Relaxed structures: Fm-3m CoSi2(110) on Pnma NdGaO3(100)

2 cells of CoSi2(110) on 1 of NdGaO3(100), with [001] along [001]; the film is strained by +2.7% and +2.2% in the plane and −2.3% along its normal. The learned potential PET-MAD placed the film on the substrate, for up to three pairs of terminations. DFT then relaxed up to 6 Å on each side of the interface, with the rest of the substrate held and the rest of the film rigid, and the same atoms of each slab alone.

The interface (14 Co, 14 Ga, 14 Nd, 42 O and 28 Si atoms), relaxed in r2SCAN+rVV10:
112
Lattice="5.4229 0 0 0 7.7085 0 0 0 44.8" pbc="T T F"
O 3.695 0.085 6.869
O 3.692 3.769 6.87
O 0.37 1.927 7.7
Nd 2.808 5.783 7.657
O 5.293 5.778 7.825
Ga 5.269 0.076 7.916
Ga 5.268 3.779 7.915
Nd 2.745 1.929 7.965
O 1.51 4.078 8.983
O 1.508 7.485 8.98
O 4.273 0.235 9.542
O 4.271 3.616 9.541
Nd 0.085 5.78 10.381
Ga 2.688 0.025 10.63
O 2.347 1.927 10.56
Ga 2.687 3.83 10.631
O 3.027 5.781 10.626
Nd 5.381 1.927 10.869
O 1.156 4.146 11.831
O 1.156 7.415 11.831
O 3.857 0.33 12.264
O 3.857 3.524 12.264
Nd 2.655 5.781 13.18
O 0.434 1.927 13.329
Ga 0 0 13.424
Ga 0 3.854 13.424
O 4.989 5.781 13.518
Nd 2.768 1.927 13.668
O 1.566 4.184 14.584
O 1.566 7.379 14.584
O 4.277 0.33 15.015
O 4.277 3.524 15.015
Nd 0.056 5.781 15.931
O 2.278 1.927 16.081
Ga 2.712 0 16.175
Ga 2.712 3.854 16.175
O 3.145 5.781 16.27
Nd 5.367 1.927 16.419
O 1.146 4.184 17.335
O 1.146 7.379 17.335
O 3.857 0.33 17.766
O 3.857 3.524 17.766
Nd 2.655 5.781 18.683
O 0.434 1.927 18.832
Ga 0 0 18.926
Ga 0 3.854 18.926
O 4.989 5.781 19.021
Nd 2.768 1.927 19.17
O 1.566 4.184 20.086
O 1.566 7.379 20.086
O 4.282 0.336 20.513
O 4.282 3.518 20.513
Nd 0.08 5.782 21.507
O 2.32 1.928 21.612
Ga 2.726 3.858 21.632
Ga 2.726 7.705 21.632
O 3.14 5.781 21.705
Nd 5.381 1.927 21.925
O 1.217 4.112 22.844
O 1.216 7.451 22.844
O 3.884 0.304 23.267
O 3.883 3.55 23.266
Nd 2.714 5.782 24.064
O 5.072 5.781 24.132
O 0.356 1.927 24.282
Nd 2.633 1.927 24.414
Ga 5.4 3.908 24.501
Ga 5.4 7.654 24.504
O 1.728 4.102 25.48
O 1.729 7.462 25.48
Si 4.521 0.132 26.925
Si 4.52 3.723 26.924
Si 2.092 3.915 27.107
Si 2.094 7.649 27.107
Co 3.24 1.928 27.294
Co 3.566 5.781 27.354
Co 0.532 3.901 28.775
Si 1.903 5.784 28.844
Co 0.535 7.669 28.777
Si 1.769 1.931 28.874
Si 4.732 1.929 28.891
Si 4.776 5.786 29.1
Si 4.573 0.027 30.708
Co 3.226 1.931 30.651
Si 4.573 3.834 30.707
Si 1.914 3.869 30.681
Co 3.247 5.785 30.724
Si 1.915 7.701 30.682
Co 0.537 0.004 32.535
Si 1.85 1.932 32.535
Si 4.646 1.931 32.534
Co 0.537 3.858 32.535
Si 1.85 5.786 32.535
Si 4.646 5.785 32.534
Si 1.935 0.003 34.348
Si 4.563 0.004 34.349
Si 1.935 3.858 34.348
Si 4.563 3.858 34.349
Co 3.247 1.929 34.362
Co 3.247 5.783 34.362
Co 0.535 0.001 36.204
Si 1.852 1.931 36.189
Si 4.641 1.931 36.193
Co 0.535 3.856 36.204
Si 1.852 5.785 36.189
Si 4.641 5.785 36.193
Si 2.015 0.008 37.918
Si 4.469 0.009 37.916
Si 2.015 3.862 37.918
Si 4.469 3.863 37.916
Co 3.242 1.934 37.958
Co 3.242 5.788 37.958

The slab of Pnma NdGaO3(100) alone (14 Ga, 14 Nd and 42 O atoms), relaxed in r2SCAN+rVV10:
70
Lattice="5.4229 0 0 0 7.7085 0 0 0 32" pbc="T T F"
O 3.695 0.085 6.692
O 3.692 3.769 6.693
O 0.37 1.927 7.523
Nd 2.808 5.783 7.48
O 5.293 5.778 7.648
Ga 5.269 0.076 7.739
Ga 5.268 3.779 7.739
Nd 2.745 1.929 7.789
O 1.51 4.078 8.806
O 1.508 7.485 8.803
O 4.273 0.235 9.365
O 4.271 3.616 9.364
Nd 0.085 5.78 10.204
O 2.347 1.927 10.383
O 3.027 5.781 10.449
Ga 2.688 0.025 10.454
Ga 2.687 3.83 10.454
Nd 5.381 1.927 10.692
O 1.156 4.146 11.655
O 1.156 7.415 11.655
O 3.857 0.33 12.087
O 3.857 3.524 12.087
Nd 2.655 5.781 13.003
Ga 0 0 13.247
O 0.434 1.927 13.152
Ga 0 3.854 13.247
O 4.989 5.781 13.342
Nd 2.768 1.927 13.491
O 1.566 4.184 14.407
O 1.566 7.379 14.407
O 4.277 0.33 14.838
O 4.277 3.524 14.838
Nd 0.056 5.781 15.755
O 2.278 1.927 15.904
Ga 2.712 0 15.998
Ga 2.712 3.854 15.998
O 3.145 5.781 16.093
Nd 5.367 1.927 16.242
O 1.146 4.184 17.158
O 1.146 7.379 17.158
O 3.857 0.33 17.59
O 3.857 3.524 17.59
Nd 2.655 5.781 18.506
Ga 0 0 18.75
O 0.434 1.927 18.655
Ga 0 3.854 18.75
O 4.989 5.781 18.844
Nd 2.768 1.927 18.993
O 1.566 4.184 19.909
O 1.566 7.379 19.909
O 4.26 0.335 20.345
O 4.26 3.519 20.345
Nd 0.047 5.781 21.224
O 2.304 1.927 21.511
Ga 2.724 3.87 21.52
Ga 2.724 7.692 21.52
O 3.145 5.781 21.609
Nd 5.318 1.927 21.801
O 1.12 4.16 22.569
O 1.12 7.402 22.569
O 3.891 0.293 23.176
O 3.892 3.561 23.176
Nd 2.664 5.781 24.089
O 0.22 1.927 24.238
Ga 0.139 3.952 24.199
Ga 0.139 7.611 24.199
O 4.973 5.781 24.409
Nd 2.571 1.927 24.47
O 1.722 3.972 25.21
O 1.722 7.591 25.21

The strained slab of Fm-3m CoSi2(110) alone (14 Co and 28 Si atoms), relaxed in r2SCAN+rVV10:
42
Lattice="5.4229 0 0 0 7.7085 0 0 0 24" pbc="T T F"
Co 3.298 1.933 6.506
Co 3.298 5.788 6.506
Si 2.039 0.006 6.604
Si 4.557 0.006 6.605
Si 2.039 3.861 6.604
Si 4.557 3.861 6.605
Co 0.587 0.006 8.315
Si 1.918 1.933 8.33
Si 4.679 1.933 8.33
Co 0.587 3.86 8.315
Si 1.918 5.788 8.33
Si 4.679 5.788 8.33
Si 1.988 0.006 10.175
Si 4.609 0.006 10.175
Co 3.299 1.933 10.162
Si 1.988 3.861 10.175
Si 4.609 3.86 10.175
Co 3.299 5.787 10.162
Co 0.588 0.006 12.001
Si 1.901 1.934 12.001
Si 4.697 1.932 12.001
Co 0.588 3.86 12.001
Si 1.901 5.788 12.001
Si 4.697 5.787 12.001
Si 1.985 0.005 13.815
Si 4.614 0.006 13.815
Co 3.298 1.931 13.828
Si 1.985 3.859 13.815
Si 4.614 3.86 13.815
Co 3.298 5.785 13.828
Co 0.585 0.003 15.671
Si 1.903 1.933 15.655
Si 4.691 1.933 15.659
Co 0.585 3.857 15.671
Si 1.903 5.787 15.655
Si 4.691 5.787 15.659
Si 2.066 0.01 17.385
Si 4.52 0.011 17.382
Co 3.293 1.936 17.425
Si 2.066 3.864 17.385
Si 4.52 3.865 17.382
Co 3.293 5.79 17.425

The interface (14 Co, 14 Ga, 14 Nd, 42 O and 28 Si atoms), relaxed in r2SCAN+rVV10:
112
Lattice="5.4229 0 0 0 7.7085 0 0 0 44.8" pbc="T T F"
O 3.697 0.007 6.94
O 1.984 3.812 6.859
O 0.142 1.932 7.84
O 5.233 5.607 7.812
Ga 0.359 3.797 7.856
Nd 2.819 5.686 7.901
Ga 5.248 0.01 7.959
Nd 2.759 1.866 8.004
O 1.468 7.464 8.919
O 4.043 3.631 9.356
O 1.304 4.028 9.454
O 4.267 0.162 9.617
Nd 0.033 5.751 10.515
O 2.339 1.871 10.611
Ga 2.691 3.796 10.737
O 2.999 5.784 10.713
Ga 2.711 0.015 10.756
Nd 5.378 1.989 10.82
O 1.136 7.416 11.874
O 1.176 4.145 11.995
O 3.857 0.33 12.331
O 3.857 3.524 12.331
Nd 2.655 5.781 13.248
O 0.434 1.927 13.397
Ga 0 0 13.491
Ga 0 3.854 13.491
O 4.989 5.781 13.586
Nd 2.768 1.927 13.735
O 1.566 4.184 14.651
O 1.566 7.379 14.651
O 4.277 0.33 15.083
O 4.277 3.524 15.083
Nd 0.056 5.781 15.999
O 2.278 1.927 16.148
Ga 2.712 0 16.242
Ga 2.712 3.854 16.242
O 3.145 5.781 16.337
Nd 5.367 1.927 16.486
O 1.146 4.184 17.402
O 1.146 7.379 17.402
O 3.857 0.33 17.834
O 3.857 3.524 17.834
Nd 2.655 5.781 18.75
O 0.434 1.927 18.899
Ga 0 0 18.994
Ga 0 3.854 18.994
O 4.989 5.781 19.088
Nd 2.768 1.927 19.238
O 1.566 4.184 20.154
O 1.566 7.379 20.154
O 4.267 3.512 20.499
O 4.275 0.317 20.585
Nd 0.077 5.763 21.595
Ga 2.706 0.002 21.711
O 2.322 1.952 21.685
Ga 2.777 3.888 21.695
O 3.132 5.809 21.836
Nd 5.385 1.91 21.926
O 1.137 7.501 22.843
O 4.081 3.542 23.082
O 1.406 4.118 23.108
O 3.819 0.33 23.349
O 5.098 5.825 24.204
Nd 2.738 5.843 24.276
O 0.281 1.967 24.402
Nd 2.646 2.042 24.446
Ga 5.4 0.001 24.476
Ga 5.388 3.935 24.499
O 3.632 3.917 25.537
O 1.712 7.642 25.459
Si 1.275 0.06 27.11
Si 4.21 0.097 27.066
Co 0.011 2.007 27.059
Si 1.157 3.965 27.068
Co 5.381 5.869 27.128
Si 4.114 3.935 27.16
Co 2.711 0.093 28.798
Si 1.371 2.018 28.841
Si 4.013 2.006 28.829
Co 2.656 3.938 28.813
Si 1.374 5.868 28.859
Si 3.985 5.875 28.861
Si 1.296 0.093 30.656
Si 4.083 0.093 30.675
Co 5.393 2.016 30.668
Si 1.277 3.942 30.676
Si 4.073 3.942 30.663
Co 5.392 5.874 30.677
Co 2.681 0.091 32.505
Si 1.367 2.017 32.505
Si 3.995 2.019 32.505
Co 2.681 3.945 32.505
Si 1.367 5.871 32.505
Si 3.995 5.873 32.505
Si 1.285 0.091 34.319
Si 4.079 0.09 34.319
Co 5.392 2.015 34.332
Si 1.285 3.945 34.319
Si 4.079 3.944 34.319
Co 5.392 5.87 34.332
Co 2.679 0.088 36.174
Si 1.362 2.018 36.163
Si 3.996 2.018 36.159
Co 2.679 3.942 36.174
Si 1.362 5.872 36.163
Si 3.996 5.872 36.159
Si 1.191 0.095 37.886
Si 4.16 0.095 37.888
Co 5.387 2.021 37.929
Si 1.191 3.949 37.886
Si 4.16 3.949 37.888
Co 5.387 5.875 37.929

The slab of Pnma NdGaO3(100) alone (14 Ga, 14 Nd and 42 O atoms), relaxed in r2SCAN+rVV10:
70
Lattice="5.4229 0 0 0 7.7085 0 0 0 32" pbc="T T F"
O 1.984 3.812 6.614
O 3.697 0.007 6.694
O 0.142 1.932 7.595
Ga 0.359 3.797 7.611
O 5.233 5.607 7.566
Ga 5.248 0.01 7.714
Nd 2.819 5.686 7.656
Nd 2.759 1.866 7.759
O 1.468 7.464 8.674
O 4.043 3.631 9.11
O 1.304 4.028 9.208
O 4.267 0.162 9.371
Nd 0.033 5.751 10.269
O 2.339 1.871 10.366
Ga 2.711 0.015 10.51
Ga 2.691 3.796 10.492
O 2.999 5.784 10.468
Nd 5.378 1.989 10.575
O 1.136 7.416 11.628
O 1.176 4.145 11.749
O 3.857 0.33 12.086
O 3.857 3.524 12.086
Nd 2.655 5.781 13.002
Ga 0 0 13.246
O 0.434 1.927 13.151
Ga 0 3.854 13.246
O 4.989 5.781 13.34
Nd 2.768 1.927 13.49
O 1.566 4.184 14.406
O 1.566 7.379 14.406
O 4.277 0.33 14.837
O 4.277 3.524 14.837
Nd 0.056 5.781 15.753
O 2.278 1.927 15.902
Ga 2.712 0 15.997
Ga 2.712 3.854 15.997
O 3.145 5.781 16.092
Nd 5.367 1.927 16.241
O 1.146 4.184 17.157
O 1.146 7.379 17.157
O 3.857 0.33 17.588
O 3.857 3.524 17.588
Nd 2.655 5.781 18.505
Ga 0 0 18.748
O 0.434 1.927 18.654
Ga 0 3.854 18.748
O 4.989 5.781 18.843
Nd 2.768 1.927 18.992
O 1.566 4.184 19.908
O 1.566 7.379 19.908
O 4.246 3.518 20.236
O 4.272 0.34 20.352
Nd 0.067 5.729 21.346
O 2.332 1.937 21.483
Ga 2.733 3.916 21.467
Ga 2.717 7.707 21.471
O 3.154 5.842 21.626
Nd 5.379 1.94 21.693
O 1.12 7.501 22.545
O 4.08 3.574 22.748
O 1.352 4.161 22.84
O 3.926 0.318 23.253
Nd 2.676 5.875 24.126
Nd 2.583 2.062 24.232
Ga 0.165 7.706 24.206
O 0.238 2.116 24.312
Ga 5.047 3.924 24.304
O 5.162 5.809 24.276
O 1.727 7.696 25.186
O 3.415 3.91 25.278
